Relaxed point defects in Ag2CuAsSe4 (I-4)

Each is one defect in a periodic cell, named by the atoms that it adds and removes. Nearby atoms may have rearranged, and its site needn't be the most stable one. Unless it was free, the lattice is the bulk crystal's, which may come from another functional.

Cu in place of one Se atom (Ag12As6Cu7Se23, charge -1), relaxed in r2SCAN+rVV10:
48
Lattice="-8.9269 2.9756 -5.4035 -2.9756 8.9269 5.4035 2.9756 8.9269 -5.4035" pbc="T T T"
Ag -6.07 9.447 -7.93
Se -7.451 7.253 -6.859
Se -4.048 10.375 -6.595
Se -6.751 13.4 -6.267
Cu -6.147 5.802 -5.553
Cu -5.846 11.349 -5.615
Ag -8.877 8.951 -5.458
Cu -0.034 11.826 -5.435
Ag -8.932 20.632 -5.357
Ag -8.734 14.815 -5.262
Cu -6.018 17.73 -5.31
Ag -3.007 14.577 -5.138
Ag -2.885 8.439 -4.962
Cu -5.291 13.51 -4.453
Se -7.344 4.414 -4.063
Se -4.981 7.372 -4.119
Se 1.078 7.469 -4.117
Se -1.41 10.371 -4.13
Se -7.286 10.472 -4.003
Se -7.331 16.51 -3.782
Ag -3.112 12.353 -3.171
Ag -3.054 6.069 -2.815
As -5.943 3.001 -2.716
Ag -8.845 6.178 -2.683
As -5.877 14.903 -2.717
As -5.995 8.969 -2.632
As 0.031 9.105 -2.618
Ag -8.944 12.149 -2.639
Se -4.299 10.307 -1.599
Se -1.494 7.646 -1.405
Se -10.327 10.177 -1.365
Se -1.391 13.5 -1.39
Se -1.435 1.655 -1.285
Se -4.452 4.296 -1.348
Se -4.414 16.199 -1.335
Se -7.297 13.656 -1.219
Se -7.304 7.621 -1.07
Cu -3.046 8.912 -0.09
Ag -5.803 11.734 -0.093
Cu -2.976 14.739 -0.139
Se -1.694 4.456 1.243
Se -1.746 10.442 1.21
Se -7.693 10.504 1.204
Se -4.285 7.404 1.336
Se -4.301 13.37 1.288
As -2.924 5.952 2.673
Ag -6.006 9.051 2.668
As -3.016 11.897 2.651

Cu in place of one As atom (Ag12As5Cu7Se24, charge -4), relaxed in r2SCAN+rVV10:
48
Lattice="-8.9269 2.9756 -5.4035 -2.9756 8.9269 5.4035 2.9756 8.9269 -5.4035" pbc="T T T"
Ag -5.941 11.852 -10.699
Ag -5.727 8.816 -8.164
Ag -6.042 14.902 -7.93
Se -7.393 7.269 -6.772
Se -4.468 10.621 -6.719
Se -7.463 13.166 -6.547
Ag -2.935 8.864 -5.544
Cu -6.056 5.848 -5.412
Ag -8.845 8.958 -5.409
Cu -0.019 11.902 -5.398
Cu -5.892 11.91 -5.331
Ag -2.989 14.842 -5.282
Se -4.68 7.395 -4.211
Se -7.149 16.299 -4.179
Se -1.307 10.361 -4.099
Se -7.318 4.486 -3.955
Se 1.324 7.379 -3.959
Se -7.202 10.415 -4.028
Se -4.714 13.429 -4.047
Ag -2.97 5.887 -2.814
Ag -3.036 11.903 -2.778
As -5.908 2.94 -2.719
As -5.934 8.841 -2.722
As 0.012 8.935 -2.67
Ag -8.913 12.086 -2.709
Cu -5.967 14.891 -2.685
Ag -3.066 17.878 -2.562
Se -1.517 7.59 -1.361
Se -10.395 10.336 -1.405
Se -1.602 13.66 -1.369
Se -4.461 16.101 -1.363
Se -1.47 1.631 -1.261
Se -4.446 4.312 -1.299
Se -4.509 10.202 -1.33
Se -7.447 13.649 -1.335
Se -7.424 7.655 -1.232
Cu -9.028 8.983 -0.062
Ag -0.005 12.066 -0.082
Cu -3.046 8.863 -0.046
Ag -6.022 11.975 -0.045
Cu -3.001 14.987 0.041
Se -1.701 10.437 1.162
Se -4.212 13.34 1.22
Se -1.607 4.42 1.268
Se -7.593 10.351 1.262
Se -4.256 7.435 1.396
As -2.936 5.925 2.706
As -2.952 11.852 2.679

Cu in place of one As atom (Ag12As5Cu7Se24, charge -2, atomic moments summing to 1.6 μB), relaxed in r2SCAN+rVV10:
48
Lattice="-8.9269 2.9756 -5.4035 -2.9756 8.9269 5.4035 2.9756 8.9269 -5.4035" pbc="T T T"
Ag -5.953 11.917 -10.744
Ag -5.865 8.81 -8.163
As -2.973 11.883 -8.083
Ag -6.017 14.89 -7.968
Se -7.433 7.21 -6.702
Se -4.443 10.585 -6.727
Se -7.478 13.156 -6.575
Cu -5.952 5.832 -5.441
Ag -2.886 8.877 -5.436
Ag -8.872 8.967 -5.393
Cu -5.872 11.909 -5.366
Ag -3.017 14.82 -5.361
Cu -6.071 17.89 -5.396
Se -4.687 7.422 -4.206
Se -1.253 10.392 -4.062
Se -7.179 16.304 -4.102
Se -7.252 4.469 -3.989
Se 1.315 7.416 -4.028
Se -7.178 10.4 -4.049
Se -4.7 13.406 -4.036
Ag -2.969 5.947 -2.807
Ag -3.03 11.892 -2.786
As -5.948 8.854 -2.702
As 0.03 8.913 -2.664
Ag -8.914 11.936 -2.671
Cu -5.939 14.885 -2.681
As -0.002 14.857 -2.714
Ag -3.025 17.861 -2.644
Se -10.448 10.267 -1.364
Se -7.436 13.596 -1.411
Se -1.544 13.627 -1.368
Se -4.456 16.162 -1.387
Se -1.467 1.675 -1.346
Se -4.45 4.275 -1.332
Se -1.509 7.635 -1.334
Se -4.491 10.2 -1.322
Se -7.462 7.672 -1.217
Ag -6.015 11.941 -0.068
Cu -2.963 2.962 -0.023
Cu -2.997 8.946 0.006
Ag -0.01 12.023 -0.002
Cu -2.99 14.967 -0.024
Se -4.233 13.371 1.206
Se -1.664 4.459 1.289
Se -4.252 7.418 1.322
Se -7.672 10.434 1.291
Se -1.684 10.451 1.297
As -2.971 11.917 2.673

Cu in place of one As atom (Ag12As5Cu7Se24, charge -3, atomic moments summing to 0.8 μB), relaxed in r2SCAN+rVV10:
48
Lattice="-8.9269 2.9756 -5.4035 -2.9756 8.9269 5.4035 2.9756 8.9269 -5.4035" pbc="T T T"
Ag -5.937 11.856 -10.716
Ag -5.761 8.803 -8.187
As -2.951 11.88 -8.081
Ag -6.031 14.906 -7.95
Se -7.394 7.23 -6.762
Se -4.448 10.599 -6.73
Se -7.472 13.158 -6.569
Ag -2.915 8.865 -5.495
Cu -6.018 5.839 -5.413
Ag -8.845 8.941 -5.422
Cu -5.88 11.906 -5.368
Cu -0.013 11.878 -5.386
Ag -3.003 14.818 -5.307
Se -4.694 7.416 -4.196
Se -7.134 16.298 -4.173
Se -7.195 10.412 -4.052
Se -1.306 10.37 -4.063
Se -7.273 4.462 -3.961
Se 1.322 7.386 -3.976
Se -4.727 13.417 -4.045
Ag -2.979 5.904 -2.82
Ag -3.045 11.913 -2.773
As -5.941 8.865 -2.713
As 0.02 8.922 -2.673
Ag -8.897 12.063 -2.724
Cu -5.967 14.894 -2.685
Ag -3.066 17.869 -2.576
Se -1.505 7.605 -1.36
Se -10.404 10.324 -1.427
Se -1.581 13.649 -1.367
Se -1.469 1.64 -1.275
Se -4.443 4.282 -1.307
Se -4.5 10.206 -1.318
Se -7.429 13.63 -1.343
Se -4.468 16.108 -1.35
Se -7.433 7.676 -1.217
Ag 0.006 12.055 -0.062
Cu -3.014 8.89 -0.039
Cu -9.034 8.994 -0.048
Ag -6.023 11.954 -0.046
Cu -2.996 14.973 0.031
Se -1.703 10.46 1.199
Se -4.221 13.345 1.224
Se -1.648 4.454 1.276
Se -7.657 10.41 1.301
Se -4.254 7.433 1.355
As -2.963 5.941 2.702
As -2.967 11.871 2.679

Cu in place of one As atom (Ag12As5Cu7Se24, charge -1, atomic moments summing to 0.8 μB), relaxed in r2SCAN+rVV10:
48
Lattice="-8.9269 2.9756 -5.4035 -2.9756 8.9269 5.4035 2.9756 8.9269 -5.4035" pbc="T T T"
Ag -5.942 11.916 -10.768
Ag -5.888 8.817 -8.169
As -2.978 11.891 -8.071
Ag -5.996 14.892 -7.982
Se -7.411 7.203 -6.699
Se -4.451 10.579 -6.722
Se -7.487 13.166 -6.594
Cu -5.939 5.827 -5.428
Ag -2.879 8.883 -5.431
Ag -8.863 8.953 -5.403
Cu -5.88 11.92 -5.375
Ag -3.036 14.807 -5.389
Ag -8.937 15 -5.375
Cu -6.067 17.874 -5.394
Se -4.687 7.432 -4.201
Se -7.185 10.406 -4.051
Se -1.25 10.396 -4.062
Se -7.165 16.299 -4.092
Se -7.255 4.463 -3.993
Se 1.315 7.432 -4.049
Se -4.719 13.422 -4.045
Ag -2.972 5.951 -2.804
Ag -3.032 11.914 -2.796
As -5.942 8.877 -2.706
As 0.023 8.91 -2.66
Ag -8.915 11.936 -2.667
Cu -5.938 14.889 -2.661
Ag -3.015 17.847 -2.658
Se -1.466 1.677 -1.352
Se -10.441 10.252 -1.362
Se -7.432 13.593 -1.405
Se -1.544 13.619 -1.357
Se -4.447 16.163 -1.377
Se -4.446 4.278 -1.324
Se -1.506 7.631 -1.329
Se -4.484 10.228 -1.324
Se -7.448 7.687 -1.231
Ag -6.045 11.913 -0.052
Cu -2.957 2.957 -0.027
Cu -2.997 8.953 0.001
Cu -2.987 14.951 -0.017
Se -4.246 13.361 1.209
Se -1.666 4.461 1.288
Se -4.259 7.413 1.31
Se -7.687 10.424 1.315
Se -1.684 10.442 1.307
As -2.976 5.928 2.681
As -2.969 11.916 2.68

As in place of one Se atom (Ag12As7Cu6Se23, charge -1), relaxed in r2SCAN+rVV10:
48
Lattice="-8.9269 2.9756 -5.4035 -2.9756 8.9269 5.4035 2.9756 8.9269 -5.4035" pbc="T T T"
Ag -5.914 11.915 -10.76
Ag -6.012 8.875 -8.097
Ag -5.992 14.918 -8.001
Se -4.463 10.606 -6.775
Se -7.52 7.234 -6.674
Se -7.416 13.169 -6.626
Ag -2.976 8.919 -5.457
Cu -5.974 5.968 -5.417
Cu -5.908 11.888 -5.419
Ag -8.875 14.961 -5.428
Ag -2.921 14.803 -5.185
As -4.638 13.334 -4.163
Se -4.7 7.482 -4.117
Se 1.266 7.456 -4.092
Se -7.219 10.404 -4.093
Se -1.294 10.398 -4.12
Se -7.217 4.476 -4.038
Se -7.206 16.378 -4.016
Ag -3.016 11.926 -2.772
As -5.907 14.788 -2.777
As -5.936 2.965 -2.72
Ag -2.965 5.995 -2.748
As -5.993 8.897 -2.698
As 0.013 8.961 -2.715
Ag -8.949 11.881 -2.705
As 0.031 14.861 -2.686
Ag -2.986 17.832 -2.72
Se -4.472 4.301 -1.363
Se -1.492 7.686 -1.356
Se -1.477 1.671 -1.325
Se -10.406 10.192 -1.277
Se -4.497 10.215 -1.349
Se -7.463 13.626 -1.348
Se -1.508 13.613 -1.34
Se -4.498 16.139 -1.339
Se -7.338 7.542 -1.211
Cu -3.018 2.979 -0.068
Ag -0.045 5.997 0.039
Cu -8.887 8.867 -0.036
Cu -2.973 9.002 -0.025
Ag -5.956 11.938 -0.041
Cu -2.998 14.898 -0.005
Se -1.712 4.438 1.309
Se -4.16 7.448 1.322
Se -7.645 10.426 1.274
Se -1.668 10.468 1.289
Se -4.245 13.364 1.307
As -2.982 11.884 2.696

As in place of one Ag atom (Ag11As7Cu6Se24, charge +2), loosely relaxed in r2SCAN+rVV10:
48
Lattice="-8.9269 2.9756 -5.4035 -2.9756 8.9269 5.4035 2.9756 8.9269 -5.4035" pbc="T T T"
Ag -6.122 14.923 -8.189
Ag -5.843 9.065 -8.059
As -3.045 11.792 -8.116
Se -7.441 7.308 -6.817
Se -7.399 13.191 -6.672
Se -4.293 10.521 -6.529
Cu -6.191 5.782 -5.528
Ag -8.862 8.926 -5.367
Cu -5.954 11.762 -5.424
Cu -0.421 12.068 -5.39
Ag -2.919 14.811 -5.27
Ag -8.857 14.777 -5.21
Cu -5.701 17.636 -5.236
Ag -2.878 8.594 -5.149
Se -7.516 4.277 -4.268
Se 1.534 7.531 -4.271
Se -4.931 7.379 -4.208
Se -4.751 13.381 -4.109
Se -1.402 10.432 -4.016
Se -7.313 10.455 -3.979
Se -7.205 16.328 -3.968
Ag -2.965 6.201 -2.869
As -6.036 8.881 -2.712
As 0.042 9.049 -2.716
As 0.043 14.825 -2.69
Ag -9.045 11.957 -2.559
Ag -3.105 11.993 -2.611
As -5.929 14.844 -2.637
Se -4.574 4.397 -1.582
Se -7.423 7.47 -1.367
Se -1.376 7.678 -1.365
Se -4.37 16.191 -1.386
Se -4.492 10.112 -1.331
Se -1.351 13.491 -1.31
Se -1.662 2.013 -1.221
Se -10.206 9.989 -1.167
Se -7.391 13.581 -1.233
Cu -2.784 14.953 -0.124
Cu -2.982 8.847 -0.036
Ag -5.747 11.938 -0.002
Se -1.801 4.512 1.17
Se -7.601 10.492 1.249
Se -4.162 13.547 1.265
Se -4.23 7.433 1.393
Se -1.795 10.406 1.359
Ag -5.844 9.106 2.716
As -3.019 12.019 2.668
As -2.956 8.859 4.963

As in place of one Cu atom (Ag12As7Cu5Se24, charge +2), loosely relaxed in r2SCAN+rVV10:
48
Lattice="-8.9269 2.9756 -5.4035 -2.9756 8.9269 5.4035 2.9756 8.9269 -5.4035" pbc="T T T"
Ag -6.012 9.111 -8.021
Se -7.331 13.606 -7.376
Se -7.473 7.307 -6.719
Se -4.503 10.65 -6.532
As -6.285 12.051 -5.53
Cu -6.111 5.997 -5.353
Cu -6.144 17.745 -5.288
Ag -8.864 8.926 -5.192
Ag -2.998 8.699 -5.072
Se -7.335 4.386 -4.168
Se 1.216 7.422 -4.171
Se -1.314 10.399 -4.178
Se -4.702 13.421 -4.23
Se -7.442 16.306 -3.974
Se -4.748 7.28 -3.899
Se -7.109 10.247 -3.815
Ag -8.53 6.503 -3.083
As 0.017 8.962 -2.797
Ag -3.048 11.862 -2.767
As -5.968 3.062 -2.738
Ag -2.678 6.108 -2.746
As -0.034 14.84 -2.726
Ag -8.86 11.907 -2.631
As -6.115 14.884 -2.618
As -5.882 8.792 -2.409
Se -4.332 4.258 -1.521
Se -1.406 1.673 -1.379
Se -10.405 10.12 -1.365
Se -1.538 13.564 -1.369
Se -4.558 16.181 -1.358
Se -1.304 7.733 -1.199
Se -4.422 10.214 -1.186
Se -7.47 13.607 -1.146
Se -7.402 7.607 -1.02
Ag 0.089 11.803 -0.205
Cu -3.01 2.902 -0.136
Ag -5.72 5.803 -0.076
Cu -3.065 14.853 -0.075
Ag -0.022 17.727 -0.113
Cu -2.927 8.9 0.07
Ag -6.016 11.792 0.113
Se -1.804 4.478 1.194
Se -1.581 10.418 1.308
Se -4.228 13.297 1.289
Se -4.263 7.425 1.35
Se -7.822 10.381 1.359
Ag -5.983 8.96 2.679
As -2.891 11.88 2.669
